Relaxed structures: MgCl2 on Mo0.75W0.25Se2

In the stack, the two sheets are strained by up to about 3% to share a cell.

The stack (Cl26Mg13Mo12Se32W4), relaxed in r2SCAN+rVV10:
87
Lattice="13.1423 0 0 -6.5711 11.3815 0 0 0 23.6097" pbc="T T F"
Se 0 1.897 6.995
Se 3.286 1.898 6.994
Se 6.572 1.898 6.994
Se 9.856 1.898 6.994
Se -1.644 4.741 6.99
Se 1.643 4.741 6.993
Se 4.929 4.742 6.993
Se 8.213 4.742 6.994
Se -3.287 7.588 6.991
Se 0 7.587 6.99
Se 3.287 7.586 6.993
Se 6.57 7.588 6.994
Se -4.929 10.434 6.991
Se -1.642 10.434 6.99
Se 1.645 10.433 6.989
Se 4.929 10.432 6.995
W 1.643 2.845 8.663
W 8.215 2.846 8.663
Mo -1.643 2.85 8.663
Mo 4.93 2.85 8.663
Mo -3.282 5.689 8.659
Mo -0.006 5.687 8.658
Mo 3.29 5.686 8.662
Mo 6.566 5.689 8.663
Mo -4.929 8.543 8.66
W -1.643 8.537 8.655
Mo 1.643 8.54 8.657
W 4.928 8.536 8.663
Mo -6.566 11.379 8.663
Mo -3.289 11.38 8.66
Mo 0.007 11.379 8.658
Mo 3.282 11.379 8.662
Se 0 1.898 10.333
Se 3.288 1.897 10.331
Se 6.575 1.895 10.33
Se 9.856 1.896 10.333
Se -1.646 4.745 10.33
Se 1.639 4.741 10.329
Se 4.928 4.742 10.336
Se 8.214 4.745 10.332
Se -3.285 7.592 10.324
Se -0.003 7.587 10.32
Se 3.283 7.584 10.329
Se 6.571 7.59 10.332
Se -4.925 10.436 10.331
Se -1.638 10.433 10.322
Se 1.644 10.428 10.327
Se 4.929 10.431 10.332
Cl 11.431 0.755 13.866
Cl 1.824 1.63 13.865
Cl 5.363 2.51 13.867
Cl 8.905 3.38 13.865
Cl -0.694 4.254 13.873
Cl 2.842 5.133 13.868
Cl 6.379 6.006 13.865
Cl -3.227 6.877 13.875
Cl 0.31 7.757 13.877
Cl 3.848 8.635 13.868
Cl 7.383 9.508 13.868
Cl -2.227 10.383 13.878
Cl 1.319 11.263 13.873
Mg 0.307 0.178 15.241
Mg 3.845 1.055 15.237
Mg 7.394 1.917 15.236
Mg 10.923 2.797 15.241
Mg 1.331 3.672 15.241
Mg 4.864 4.556 15.238
Mg 8.404 5.422 15.241
Mg -1.21 6.298 15.243
Mg 2.326 7.166 15.242
Mg 5.868 8.049 15.228
Mg -3.747 8.925 15.244
Mg -0.205 9.794 15.237
Mg 3.348 10.668 15.241
Cl 5.869 0.462 16.598
Cl 9.412 1.337 16.602
Cl -0.196 2.212 16.602
Cl 3.347 3.091 16.603
Cl 6.883 3.963 16.6
Cl -2.722 4.838 16.603
Cl 0.814 5.713 16.603
Cl 4.353 6.592 16.601
Cl 7.891 7.464 16.602
Cl -1.714 8.341 16.602
Cl 1.826 9.214 16.601
Cl 5.366 10.092 16.602
Cl -4.241 10.971 16.601
